Relaxed structures from a DFT study of interstitial H in amorphous In-Ga oxide (In:Ga = 1:1)

They can include metastable forms and reference structures, such as a clean host or a free molecule. Learned potentials proposed many of the starting structures, and made any amorphous part.

A periodic cell (Ga36HIn36O108, charge -1), relaxed in r2SCAN:
181
Lattice="13.3057 0 0 0 13.3057 0 0 0 13.3057" pbc="T T T"
O 11.697 10.86 0.096
In 11.041 12.916 0.066
O 2.28 5.774 0.486
In 0.544 1.629 0.583
O 5.267 2.642 0.551
O 6.095 5.959 0.56
O 8.082 4.353 0.704
In 6.033 8.188 0.831
Ga 11.854 4.144 0.858
In 2.965 7.563 1.036
O 6.033 10.336 0.959
Ga 9.206 2.929 1.073
O 12.601 5.816 1.212
Ga 7.973 0.066 1.296
Ga 2.301 11.003 1.3
Ga 3.597 2.8 1.438
In 13.023 9.609 1.442
O 9.479 12.385 1.443
O 1.882 9.221 1.494
O 12.103 0.595 1.555
O 8.047 1.788 1.897
O 0.01 3.264 1.945
H 12.225 7.21 1.898
O 7.85 7.266 1.852
O 9.661 9.482 1.896
O 10.556 3.678 2.047
In 1.165 5.072 2.036
O 0.624 11.347 2.089
O 6.503 13.035 2.32
O 1.29 0.752 2.362
O 4.563 7.842 2.363
O 3.508 11.815 2.442
O 4.063 1.366 2.523
In 6.874 5.388 2.49
O 12.134 8.018 2.502
O 2.811 3.898 2.657
Ga 9.448 7.765 2.701
Ga 12.854 12.671 2.694
In 6.101 1.832 2.784
Ga 9.762 11.099 2.755
In 5.568 11.249 2.858
O 5.519 3.876 3.034
Ga 2.856 0.136 3.152
O 11.478 11.392 3.351
In 10.073 5.263 3.514
O 1.118 6.62 3.502
O 8.253 4.181 3.623
In 13.266 2.062 3.73
O 6.104 9.438 3.844
O 8.336 11.313 3.925
Ga 4.006 4.28 4.019
Ga 12.7 7.08 4.028
Ga 5.061 7.781 4.15
O 12.024 5.407 4.273
O 6.496 6.611 4.277
O 12.824 0.083 4.386
O 9.103 8.512 4.427
O 3.757 6.05 4.484
O 6.998 1.637 4.662
Ga 7.682 9.708 4.698
O 5.809 12.217 4.846
O 2.512 0.263 4.917
O 11.707 2.802 4.947
O 1.148 3.242 4.964
In 7.772 13.07 5.007
Ga 7.786 3.232 5.124
Ga 2.144 6.63 5.07
Ga 11.533 12.06 5.157
O 10.083 13.301 5.346
O 4.064 3.142 5.458
O 12.06 8.046 5.456
O 9.068 5.716 5.643
O 1.563 8.359 5.629
Ga 7.254 6.019 5.809
O 4.431 8.265 5.847
Ga 10.382 8.743 5.769
O 10.468 10.56 5.841
Ga 10.646 1.668 5.862
In 12.912 4.364 5.904
O 3.021 11.057 5.952
In 2.412 2.032 6.146
O 6.654 4.293 6.143
O 9.11 2.66 6.25
Ga 2.976 9.311 6.281
O 1.038 5.911 6.351
O 7.763 9.855 6.5
O 12.746 11.754 6.507
In 4.613 12.294 6.458
In 1.411 12.446 6.492
O 0.765 1.109 7.135
In 0.102 7.778 7.111
O 7.929 12.926 7.097
In 4.881 3.933 7.207
Ga 9.861 5.991 7.227
O 11.642 5.631 7.265
O 9.699 7.87 7.335
In 9.245 11.342 7.306
O 3.208 0.187 7.383
O 6.845 6.892 7.413
O 3.781 5.671 7.605
O 11.205 1.934 7.654
O 0.206 3.857 7.984
In 4.66 7.475 7.966
Ga 7.652 8.717 7.977
O 3.103 2.99 8.084
O 2.913 8.755 8.087
Ga 12.973 2.065 8.2
O 1.149 11.024 8.16
In 9.401 2.775 8.327
O 12.234 9.122 8.268
Ga 12.528 11.033 8.278
O 5.62 11.926 8.29
O 5.839 9.089 8.482
In 2.09 4.872 8.57
O 9.128 4.912 8.612
O 10.832 11.789 8.627
Ga 6.947 13.299 8.639
O 5.452 1.213 8.754
O 0.546 6.512 8.902
O 8.831 10.015 8.906
O 5.983 4.168 9.008
Ga 12.309 5.439 8.969
O 7.836 1.741 9.093
In 3.39 1.156 9.198
Ga 2.098 9.947 9.247
In 10.399 8.472 9.328
In 7.236 5.787 9.38
Ga 5.279 10.56 9.423
O 8.151 7.724 9.645
Ga 6.241 2.544 9.749
O 13.002 1.402 9.904
O 11.06 6.559 9.992
O 3.539 10.733 10.114
O 12.077 4.102 10.22
O 2.884 6.518 10.245
O 7.807 12.683 10.179
O 5.637 6.994 10.289
O 13.015 11.604 10.262
O 9.845 2.712 10.445
In 9.623 11.472 10.381
Ga 1.245 7.216 10.535
O 1.096 9.027 10.511
O 1.795 3.827 10.588
O 2.264 13.269 10.571
Ga 0.421 13.211 10.716
In 10.001 4.815 10.804
Ga 6.84 8.35 10.86
O 6.2 10.073 10.924
O 4.199 2.087 10.955
O 10.809 9.65 11.01
In 8.565 1.096 11.314
In 11.539 1.895 11.371
Ga 0.221 4.278 11.377
O 7.968 5.27 11.355
O 10.419 13.238 11.36
O 6.83 2.453 11.521
Ga 4.245 6.533 11.488
Ga 3.179 11.921 11.527
O 0.261 6.096 11.612
In 12.821 10.088 11.607
Ga 3.174 3.423 11.741
O 4.477 4.719 11.841
O 4.842 12.479 12.051
O 8.709 11.023 12.257
O 13.005 0.439 12.354
In 5.39 1.1 12.461
O 7.493 8.19 12.549
In 6.665 11.326 12.517
O 12.785 3.19 12.688
In 6.348 4.216 12.728
In 11.944 6.772 12.71
O 4.294 7.882 12.732
O 10.713 4.982 12.754
O 2.062 11.418 12.84
O 7.275 0.1 12.88
O 9.911 1.812 13.048
O 13.012 8.54 12.957
In 9.849 9.584 13.076
In 8.449 6.361 13.219
O 10.133 7.574 13.208
O 2.456 2.578 13.282

A periodic cell (Ga36HIn36O108, charge -1), relaxed in HSE06:
181
Lattice="13.3057 0 0 0 13.3057 0 0 0 13.3057" pbc="T T T"
O 2.429 2.593 0.026
O 11.7 10.848 0.086
In 11.053 12.894 0.069
O 5.252 2.613 0.537
O 2.239 5.812 0.493
In 0.535 1.627 0.595
O 6.074 5.932 0.582
O 8.075 4.358 0.68
In 6.016 8.176 0.826
Ga 11.848 4.136 0.854
In 2.963 7.572 1.04
O 6.028 10.328 0.966
Ga 9.19 2.936 1.056
O 12.59 5.803 1.218
Ga 7.969 0.072 1.281
Ga 2.304 11.023 1.314
In 13.052 9.598 1.428
O 9.472 12.384 1.43
O 12.111 0.567 1.537
Ga 3.602 2.782 1.459
O 1.893 9.237 1.473
O 7.831 7.263 1.838
O 8.026 1.795 1.87
H 12.237 7.224 1.904
O 9.659 9.485 1.888
O 0.005 3.257 1.954
O 10.535 3.691 2.025
In 1.161 5.062 2.026
O 0.613 11.339 2.091
O 6.503 13.034 2.309
O 1.293 0.756 2.366
O 4.555 7.862 2.362
In 6.866 5.382 2.49
O 12.156 8.028 2.497
O 3.504 11.822 2.473
O 4.068 1.373 2.568
O 2.82 3.916 2.65
Ga 9.418 7.774 2.698
Ga 9.757 11.103 2.749
Ga 12.841 12.661 2.7
In 6.107 1.822 2.798
In 5.57 11.263 2.857
O 5.517 3.864 3.038
Ga 2.849 0.144 3.177
O 11.459 11.408 3.364
In 10.063 5.28 3.487
O 1.1 6.626 3.467
O 8.251 4.199 3.622
In 13.302 2.054 3.744
O 6.101 9.466 3.856
O 8.347 11.326 3.938
Ga 4.004 4.29 4.019
Ga 12.686 7.063 4.027
Ga 5.066 7.801 4.142
O 11.996 5.401 4.259
O 6.478 6.61 4.269
O 12.809 0.092 4.373
O 9.097 8.536 4.418
O 3.736 6.057 4.49
O 7.045 1.637 4.648
Ga 7.682 9.729 4.706
O 2.465 0.287 4.931
O 11.738 2.789 4.939
O 5.822 12.236 4.855
O 1.151 3.229 4.993
Ga 2.117 6.655 5.031
In 7.789 13.073 5.027
Ga 7.802 3.243 5.127
Ga 11.535 12.071 5.168
O 10.093 0.008 5.364
O 12.048 8.041 5.445
O 4.049 3.175 5.476
O 9.05 5.731 5.645
O 1.577 8.389 5.615
Ga 7.245 6.022 5.8
O 4.431 8.285 5.834
Ga 10.374 8.741 5.763
Ga 10.663 1.683 5.856
In 12.906 4.363 5.89
O 10.483 10.558 5.863
O 3.041 11.081 5.986
O 6.641 4.296 6.124
In 2.428 2.042 6.173
O 9.135 2.682 6.245
O 0.938 5.977 6.257
Ga 2.981 9.331 6.277
O 7.778 9.838 6.508
O 12.763 11.783 6.511
In 4.647 12.285 6.478
In 1.435 12.465 6.525
In 0.108 7.805 7.08
O 7.936 12.886 7.101
O 0.822 1.112 7.202
In 4.87 3.983 7.201
Ga 9.849 5.975 7.231
O 11.601 5.518 7.252
O 9.719 7.856 7.33
In 9.259 11.321 7.321
O 3.273 0.221 7.377
O 6.824 6.89 7.404
O 11.239 1.962 7.641
O 3.754 5.686 7.637
In 4.663 7.487 7.916
O 0.264 3.87 7.985
Ga 7.646 8.713 7.988
O 3.148 2.996 8.119
O 2.928 8.771 8.08
Ga 12.999 2.088 8.217
O 1.155 11.029 8.164
In 9.445 2.788 8.321
O 12.252 9.124 8.253
Ga 12.536 11.037 8.268
O 5.646 11.905 8.293
O 5.834 9.078 8.494
O 9.099 4.9 8.608
O 10.838 11.769 8.64
In 2.125 4.846 8.674
Ga 6.978 13.279 8.651
O 5.486 1.153 8.89
Ga 12.32 5.431 8.935
O 0.55 6.512 8.867
O 8.848 9.997 8.909
O 7.87 1.746 9.025
O 5.995 4.162 8.988
In 3.416 1.156 9.215
Ga 2.102 9.948 9.247
In 10.414 8.47 9.307
In 7.227 5.789 9.386
Ga 5.273 10.552 9.429
O 8.121 7.721 9.636
Ga 6.326 2.551 9.709
O 12.986 1.398 9.911
O 11.035 6.543 9.91
O 3.539 10.729 10.119
O 12.074 4.105 10.193
O 7.873 12.705 10.171
O 2.843 6.477 10.277
O 5.616 6.975 10.291
O 13.031 11.602 10.274
O 9.856 2.703 10.445
In 9.636 11.46 10.39
Ga 1.213 7.212 10.514
O 1.094 9.021 10.5
O 2.266 13.246 10.541
O 1.774 3.829 10.638
Ga 0.428 13.215 10.718
In 10.008 4.82 10.789
Ga 6.809 8.338 10.852
O 6.2 10.071 10.924
O 4.126 2.049 11.016
O 10.817 9.641 10.993
In 8.584 1.094 11.33
O 7.978 5.269 11.345
In 11.538 1.881 11.38
Ga 0.181 4.289 11.382
O 10.426 13.222 11.389
O 6.834 2.452 11.499
Ga 4.231 6.513 11.49
Ga 3.192 11.93 11.528
O 0.205 6.11 11.584
In 12.809 10.075 11.585
Ga 3.152 3.406 11.786
O 4.462 4.702 11.856
O 4.86 12.47 12.047
O 8.697 10.975 12.242
O 13.019 0.452 12.352
In 5.401 1.094 12.422
O 7.437 8.153 12.541
In 6.662 11.304 12.53
O 12.769 3.186 12.69
In 6.327 4.2 12.742
O 10.735 4.984 12.727
O 4.283 7.856 12.739
In 11.936 6.772 12.751
O 7.278 0.085 12.865
O 12.993 8.546 12.949
O 2.099 11.455 12.864
O 9.895 1.818 13.038
O 10.105 7.572 13.149
In 9.874 9.585 13.077
In 8.421 6.364 13.203

A periodic cell (Ga36HIn36O108, charge -1), relaxed in r2SCAN:
181
Lattice="13.3057 0 0 0 13.3057 0 0 0 13.3057" pbc="T T T"
O 10.184 7.702 0.012
In 10.979 13.115 0.058
O 2.129 5.736 0.46
In 0.547 1.64 0.569
O 5.25 2.641 0.574
O 8.093 4.387 0.714
O 5.931 5.863 0.734
Ga 11.819 4.147 0.822
In 6.033 8.093 0.798
O 6.076 10.259 0.943
Ga 9.159 2.921 1.076
In 3.039 7.411 1.063
Ga 7.9 0.078 1.279
O 12.52 5.791 1.325
Ga 2.229 10.914 1.261
Ga 3.567 2.793 1.426
O 9.457 12.51 1.466
O 12.122 0.632 1.602
O 2.066 9.123 1.591
O 7.93 7.164 1.812
O 7.973 1.802 1.888
O 0.006 3.24 1.941
O 9.638 9.656 1.869
O 10.552 3.631 2.023
In 1.131 5.034 2.1
H 11.051 6.411 2.079
In 13.255 9.13 2.086
O 0.583 11.177 2.098
O 1.28 0.649 2.294
O 6.41 13.006 2.253
O 4.62 7.806 2.372
O 3.485 11.778 2.351
O 3.999 1.368 2.53
In 6.95 5.333 2.515
O 2.884 3.958 2.64
Ga 9.275 8.05 2.636
Ga 12.874 12.584 2.631
In 6.03 1.777 2.784
In 5.532 11.187 2.808
Ga 9.757 11.242 2.767
O 10.55 6.706 2.876
Ga 2.833 0.071 3.11
O 5.629 3.83 3.181
O 11.458 11.433 3.374
O 1.121 6.617 3.467
In 13.145 1.998 3.66
O 8.329 4.117 3.682
Ga 12.54 7.161 3.738
O 6.127 9.415 3.839
O 8.322 11.345 3.936
Ga 4.063 4.309 4.024
In 10.321 4.617 3.956
O 12.222 5.367 4.247
Ga 5.096 7.739 4.162
O 12.846 0.053 4.349
O 6.566 6.59 4.277
O 9.047 8.519 4.417
O 3.787 6.08 4.479
O 6.918 1.567 4.671
Ga 7.655 9.762 4.744
O 11.498 2.873 4.811
O 5.808 12.153 4.841
O 2.554 0.213 4.891
O 1.065 3.118 4.915
Ga 2.138 6.663 5.014
Ga 7.661 3.166 5.122
In 7.746 13.037 5.065
Ga 11.553 12.064 5.164
O 11.983 7.942 5.379
O 10.088 13.295 5.358
O 4.026 3.181 5.474
O 9.179 5.693 5.648
O 1.562 8.366 5.631
Ga 10.378 8.744 5.743
Ga 7.346 5.999 5.802
O 10.467 10.561 5.829
Ga 10.579 1.674 5.853
In 13.05 4.403 5.895
O 4.46 8.276 5.85
O 3.017 11.034 5.943
In 2.42 1.996 6.104
O 6.651 4.304 6.149
O 9.026 2.627 6.241
Ga 2.983 9.291 6.308
O 1.185 5.881 6.386
In 4.596 12.278 6.444
O 7.799 9.89 6.534
O 12.757 11.742 6.514
In 1.416 12.423 6.465
In 0.043 7.725 7.014
O 0.751 1.099 7.067
O 7.962 12.925 7.137
In 4.878 3.933 7.228
O 11.701 5.644 7.2
Ga 9.918 6.04 7.271
O 9.701 7.903 7.331
In 9.303 11.349 7.343
O 3.206 0.2 7.368
O 6.92 6.89 7.388
O 11.204 2.017 7.591
O 3.849 5.685 7.648
In 4.733 7.494 7.941
O 0.216 3.863 7.97
Ga 7.738 8.708 7.993
Ga 12.984 2.065 8.137
O 3.087 2.997 8.091
O 2.979 8.777 8.12
O 12.27 9.118 8.202
O 1.184 11.03 8.164
In 9.365 2.793 8.317
Ga 12.58 11.021 8.313
O 5.605 11.92 8.285
O 5.915 9.097 8.482
In 2.12 4.925 8.567
O 9.125 4.911 8.568
O 10.894 11.803 8.65
Ga 6.944 13.269 8.665
O 5.462 1.202 8.775
Ga 12.343 5.407 8.917
O 0.54 6.528 8.877
O 8.915 10.008 8.938
O 6.018 4.146 9.003
O 7.842 1.729 9.142
In 3.394 1.157 9.193
Ga 2.106 9.946 9.271
In 7.254 5.781 9.372
In 10.505 8.527 9.352
Ga 5.292 10.543 9.421
O 8.17 7.713 9.656
O 13.014 1.402 9.829
Ga 6.223 2.539 9.789
O 11.019 6.531 9.8
O 3.554 10.749 10.12
O 12.113 4.137 10.242
O 2.827 6.502 10.235
O 5.615 6.987 10.218
O 7.812 12.643 10.185
O 13.093 11.604 10.299
O 9.856 2.778 10.424
In 9.707 11.477 10.424
Ga 1.208 7.265 10.501
O 1.77 3.885 10.622
O 1.113 9.068 10.578
O 2.281 13.3 10.602
Ga 0.429 13.242 10.692
In 10.041 4.875 10.775
Ga 6.843 8.323 10.844
O 6.179 10.035 10.945
O 4.206 2.101 10.953
O 10.994 9.675 11.031
O 10.407 0.034 11.291
In 8.555 1.117 11.272
In 11.575 1.963 11.276
O 7.989 5.258 11.35
Ga 0.225 4.401 11.433
Ga 4.23 6.527 11.417
Ga 3.152 11.906 11.54
O 6.821 2.468 11.559
O 0.173 6.227 11.621
Ga 3.166 3.437 11.732
O 4.48 4.725 11.818
In 13.048 10.282 11.894
O 4.792 12.456 12.147
O 8.724 10.947 12.23
O 12.998 0.549 12.306
In 5.376 1.091 12.475
O 7.43 8.002 12.527
In 6.691 11.293 12.516
O 12.755 3.264 12.688
O 4.285 7.812 12.717
O 7.269 0.086 12.844
In 6.333 4.256 12.766
O 10.678 5.132 12.765
O 1.94 11.304 12.767
In 12.045 6.934 12.935
O 9.9 1.849 13.045
In 10.12 9.737 13.082
In 8.625 6.341 13.172
O 2.445 2.577 13.268
O 12.967 8.744 13.289
O 11.665 11.169 13.285

A periodic cell (Ga36HIn36O108, charge -1), relaxed in HSE06:
181
Lattice="13.3057 0 0 0 13.3057 0 0 0 13.3057" pbc="T T T"
O 2.413 2.601 0.002
In 10.969 13.097 0.057
O 2.121 5.788 0.474
In 0.531 1.641 0.578
O 5.228 2.613 0.554
O 8.082 4.379 0.695
O 5.94 5.85 0.746
Ga 11.803 4.152 0.811
In 6.034 8.079 0.798
O 6.076 10.251 0.949
Ga 9.142 2.915 1.064
In 3.039 7.449 1.064
Ga 7.888 0.082 1.268
O 12.512 5.783 1.315
Ga 2.223 10.938 1.27
Ga 3.566 2.774 1.442
O 9.441 12.509 1.46
O 12.123 0.611 1.568
O 2.062 9.146 1.594
O 7.941 7.147 1.81
O 7.949 1.804 1.873
O 13.302 3.243 1.943
O 9.632 9.658 1.864
O 10.531 3.639 2.002
In 1.132 5.033 2.074
H 11.053 6.411 2.075
In 13.259 9.139 2.079
O 0.57 11.189 2.1
O 1.274 0.668 2.301
O 6.414 13.001 2.261
O 4.623 7.819 2.367
O 3.478 11.786 2.379
In 6.951 5.324 2.517
O 4.002 1.371 2.564
O 2.876 3.958 2.637
Ga 9.278 8.049 2.627
Ga 12.861 12.595 2.637
In 6.031 1.768 2.801
In 5.528 11.194 2.808
Ga 9.751 11.244 2.761
O 10.558 6.713 2.867
Ga 2.818 0.081 3.128
O 5.616 3.823 3.166
O 1.098 6.601 3.448
O 11.443 11.449 3.381
In 13.155 2.018 3.671
O 8.328 4.122 3.689
Ga 12.53 7.155 3.734
O 6.124 9.436 3.849
In 10.319 4.602 3.947
Ga 4.055 4.319 4.013
O 8.337 11.35 3.954
Ga 5.102 7.747 4.153
O 12.805 0.087 4.332
O 12.195 5.369 4.257
O 6.558 6.585 4.271
O 9.057 8.532 4.405
O 3.77 6.09 4.468
O 6.953 1.566 4.664
Ga 7.662 9.767 4.742
O 11.479 2.868 4.776
O 2.496 0.232 4.899
O 5.816 12.166 4.854
O 1.038 3.104 4.964
Ga 2.121 6.687 4.98
Ga 7.676 3.167 5.137
In 7.752 13.034 5.077
Ga 11.552 12.075 5.171
O 11.987 7.94 5.379
O 10.088 13.298 5.382
O 3.999 3.219 5.484
O 1.579 8.399 5.599
O 9.162 5.685 5.655
Ga 10.38 8.74 5.74
Ga 10.586 1.681 5.842
Ga 7.337 5.995 5.798
O 4.462 8.279 5.84
O 10.488 10.554 5.85
In 13.055 4.432 5.9
O 3.044 11.053 5.983
In 2.432 2 6.119
O 6.631 4.302 6.13
O 9.038 2.631 6.254
O 1.139 5.944 6.345
Ga 2.994 9.304 6.297
O 7.813 9.864 6.532
O 12.778 11.773 6.508
In 4.639 12.259 6.476
In 1.446 12.436 6.497
In 0.072 7.76 6.988
O 0.819 1.094 7.141
O 7.957 12.882 7.138
In 4.863 3.975 7.22
O 11.671 5.563 7.2
Ga 9.91 6.023 7.274
O 9.717 7.887 7.325
In 9.308 11.326 7.347
O 3.282 0.233 7.354
O 6.905 6.882 7.384
O 11.242 2.04 7.568
O 3.825 5.697 7.681
In 4.727 7.5 7.913
O 0.267 3.874 7.969
Ga 7.729 8.699 8
Ga 13.013 2.085 8.146
O 3.129 3.004 8.118
O 2.977 8.783 8.105
O 12.291 9.121 8.184
O 1.187 11.037 8.167
In 9.419 2.8 8.32
Ga 12.584 11.029 8.294
O 5.627 11.897 8.305
O 5.903 9.083 8.484
In 2.136 4.904 8.642
O 9.113 4.899 8.572
O 10.893 11.778 8.652
Ga 6.971 13.245 8.68
O 5.501 1.152 8.89
Ga 12.348 5.426 8.903
O 0.548 6.53 8.865
O 8.927 9.989 8.932
O 6.035 4.141 8.977
O 7.892 1.728 9.11
In 3.425 1.159 9.201
In 10.524 8.53 9.323
Ga 2.106 9.944 9.268
In 7.252 5.781 9.379
Ga 5.287 10.524 9.434
O 8.145 7.708 9.648
O 13.002 1.399 9.829
Ga 6.312 2.547 9.75
O 11.003 6.534 9.761
O 3.553 10.732 10.124
O 12.111 4.153 10.217
O 5.609 6.97 10.232
O 7.868 12.655 10.181
O 2.807 6.489 10.267
O 13.099 11.606 10.302
O 9.879 2.774 10.43
In 9.714 11.467 10.426
Ga 1.191 7.263 10.499
O 1.105 9.064 10.565
O 2.287 13.272 10.562
O 1.756 3.898 10.657
Ga 0.441 13.245 10.688
In 10.05 4.878 10.765
Ga 6.831 8.305 10.851
O 6.184 10.024 10.948
O 4.139 2.071 11
O 10.982 9.663 11.013
O 10.413 0.024 11.305
In 8.571 1.113 11.279
In 11.58 1.941 11.28
O 8.007 5.26 11.339
Ga 0.193 4.41 11.43
Ga 4.226 6.514 11.428
O 6.823 2.467 11.539
Ga 3.163 11.907 11.536
O 0.138 6.237 11.612
Ga 3.147 3.425 11.765
O 4.469 4.713 11.837
In 13 10.265 11.86
O 4.809 12.45 12.128
O 8.707 10.923 12.214
O 13.016 0.564 12.298
In 5.38 1.087 12.433
O 7.416 7.977 12.53
In 6.683 11.278 12.525
O 12.73 3.267 12.682
O 10.675 5.145 12.749
O 4.293 7.798 12.727
O 7.261 0.075 12.835
In 6.311 4.239 12.785
O 1.977 11.332 12.785
O 9.873 1.832 13.043
In 12.043 6.946 12.954
In 10.096 9.729 13.076
In 8.622 6.331 13.163
O 10.174 7.702 13.295
O 12.961 8.755 13.278
O 11.632 11.156 13.25

A periodic cell (Ga36In36O108), relaxed in r2SCAN:
180
Lattice="13.3057 0 0 0 13.3057 0 0 0 13.3057" pbc="T T T"
O 12.961 8.695 0.015
In 11.026 13.089 0.048
O 5.274 2.65 0.545
O 2.277 5.617 0.538
In 0.582 1.583 0.561
O 8.061 4.419 0.727
O 5.859 5.891 0.723
In 6.117 8.157 0.778
Ga 11.871 4.102 0.85
O 6.146 10.308 0.929
Ga 9.15 2.951 1.009
In 3.269 7.248 1.074
Ga 2.395 10.922 1.219
Ga 7.97 0.102 1.291
O 12.711 5.684 1.278
Ga 3.578 2.649 1.359
O 2.344 9.083 1.447
O 9.506 12.482 1.444
O 12.163 0.569 1.612
O 7.908 7.17 1.836
O 7.998 1.84 1.875
O 13.298 3.155 1.924
In 0.324 9.071 1.906
O 9.729 9.592 1.909
O 10.542 3.6 1.989
In 1.19 4.975 2.145
O 1.347 0.433 2.158
O 0.732 11.069 2.152
O 6.527 13.062 2.331
O 4.102 1.227 2.421
O 4.752 7.82 2.392
O 3.57 11.735 2.39
In 6.817 5.364 2.524
O 2.645 3.523 2.627
Ga 13 12.532 2.61
Ga 9.26 8.009 2.718
Ga 9.838 11.221 2.749
In 6.061 1.866 2.763
In 5.612 11.277 2.783
O 10.507 6.705 2.945
Ga 2.875 0.045 3.097
O 5.388 3.907 3.108
O 0.423 7.463 3.219
O 11.547 11.38 3.365
In 12.979 2 3.643
O 8.201 4.135 3.676
O 2.726 5.906 3.673
In 10.23 4.597 3.846
Ga 3.742 4.279 3.898
Ga 12.07 6.932 3.862
O 6.174 9.546 3.88
O 8.403 11.411 3.914
O 12.26 5.154 4.139
Ga 5.232 7.971 4.141
O 12.895 0.035 4.318
O 6.404 6.552 4.323
O 8.936 8.547 4.469
O 6.877 1.62 4.673
O 11.336 2.832 4.731
Ga 1.715 7.051 4.671
Ga 7.698 9.918 4.783
O 2.555 0.233 4.862
O 0.934 3.049 4.946
O 5.907 12.143 4.872
In 7.795 13.115 5.042
Ga 11.59 12.062 5.143
Ga 7.654 3.186 5.175
O 11.819 7.946 5.381
O 10.111 13.284 5.371
O 3.849 3.364 5.466
O 1.428 8.675 5.534
O 9.122 5.672 5.638
O 4.235 8.061 5.685
Ga 7.295 6.004 5.811
Ga 10.251 8.782 5.794
O 10.463 10.585 5.842
Ga 10.548 1.672 5.88
In 13.032 4.414 5.919
O 0.881 6.174 6.042
O 3.127 11.042 5.957
In 2.379 1.998 6.087
O 6.615 4.306 6.177
O 8.978 2.582 6.294
Ga 2.975 9.3 6.278
In 1.47 12.406 6.447
O 12.785 11.764 6.504
In 4.692 12.291 6.468
O 7.815 9.95 6.573
In -0.001 7.875 6.972
O 0.798 1.067 7.135
O 7.971 12.968 7.133
In 4.848 3.929 7.223
O 11.628 5.53 7.19
O 3.254 0.201 7.319
Ga 9.874 6.02 7.259
O 6.867 6.906 7.384
O 9.643 7.885 7.357
In 9.323 11.409 7.361
O 11.245 2.088 7.575
O 3.771 5.673 7.617
O 0.311 3.899 7.948
In 4.688 7.456 7.965
Ga 7.71 8.73 8
Ga 13.025 2.095 8.14
O 3.113 2.971 8.107
O 2.939 8.735 8.069
O 1.2 10.987 8.116
O 12.226 9.163 8.196
In 9.389 2.807 8.348
Ga 12.591 11.065 8.306
O 5.629 11.955 8.339
O 5.847 9.123 8.372
O 9.098 4.917 8.58
Ga 6.976 0.001 8.676
O 5.5 1.252 8.694
In 2.175 4.866 8.71
O 10.913 11.855 8.658
O 0.568 6.537 8.806
Ga 12.356 5.441 8.885
O 8.928 10.03 8.945
O 5.984 4.172 9.014
In 3.444 1.122 9.155
O 7.864 1.748 9.186
Ga 2.112 9.93 9.25
In 7.254 5.779 9.372
In 10.477 8.532 9.367
Ga 5.302 10.535 9.408
O 8.148 7.731 9.641
O 13.04 1.43 9.832
Ga 6.212 2.56 9.794
O 11.03 6.547 9.775
O 3.561 10.717 10.102
O 12.145 4.168 10.209
O 2.823 6.505 10.232
O 5.606 7.008 10.179
O 7.822 12.655 10.208
O 13.143 11.607 10.265
O 9.895 2.8 10.435
In 9.726 11.49 10.426
Ga 1.183 7.257 10.462
O 1.103 9.061 10.565
O 2.314 13.293 10.568
O 1.785 3.876 10.65
Ga 0.46 13.255 10.669
In 10.069 4.897 10.778
O 4.274 2.095 10.905
Ga 6.852 8.307 10.864
O 6.207 10.022 10.916
O 11.028 9.694 11.024
O 10.431 0.031 11.297
In 8.58 1.137 11.28
In 11.597 1.956 11.282
Ga 0.223 4.402 11.438
O 8.008 5.283 11.355
Ga 4.246 6.528 11.395
Ga 3.188 11.908 11.507
O 6.847 2.493 11.563
O 0.191 6.234 11.632
Ga 3.205 3.396 11.716
O 4.488 4.722 11.776
In 13.029 10.26 11.847
O 4.837 12.458 12.097
O 8.764 10.94 12.232
O 13.016 0.514 12.293
In 5.425 1.09 12.46
O 7.481 7.994 12.523
In 6.739 11.321 12.463
O 12.777 3.234 12.669
In 6.335 4.289 12.749
O 4.362 7.817 12.682
O 10.696 5.09 12.791
O 2.004 11.318 12.765
O 7.303 0.093 12.866
O 9.903 1.843 13.029
In 12.046 6.852 13.009
In 10.143 9.728 13.101
O 2.483 2.457 13.185
In 8.67 6.329 13.209
O 10.205 7.696 13.17
O 11.725 11.135 13.294
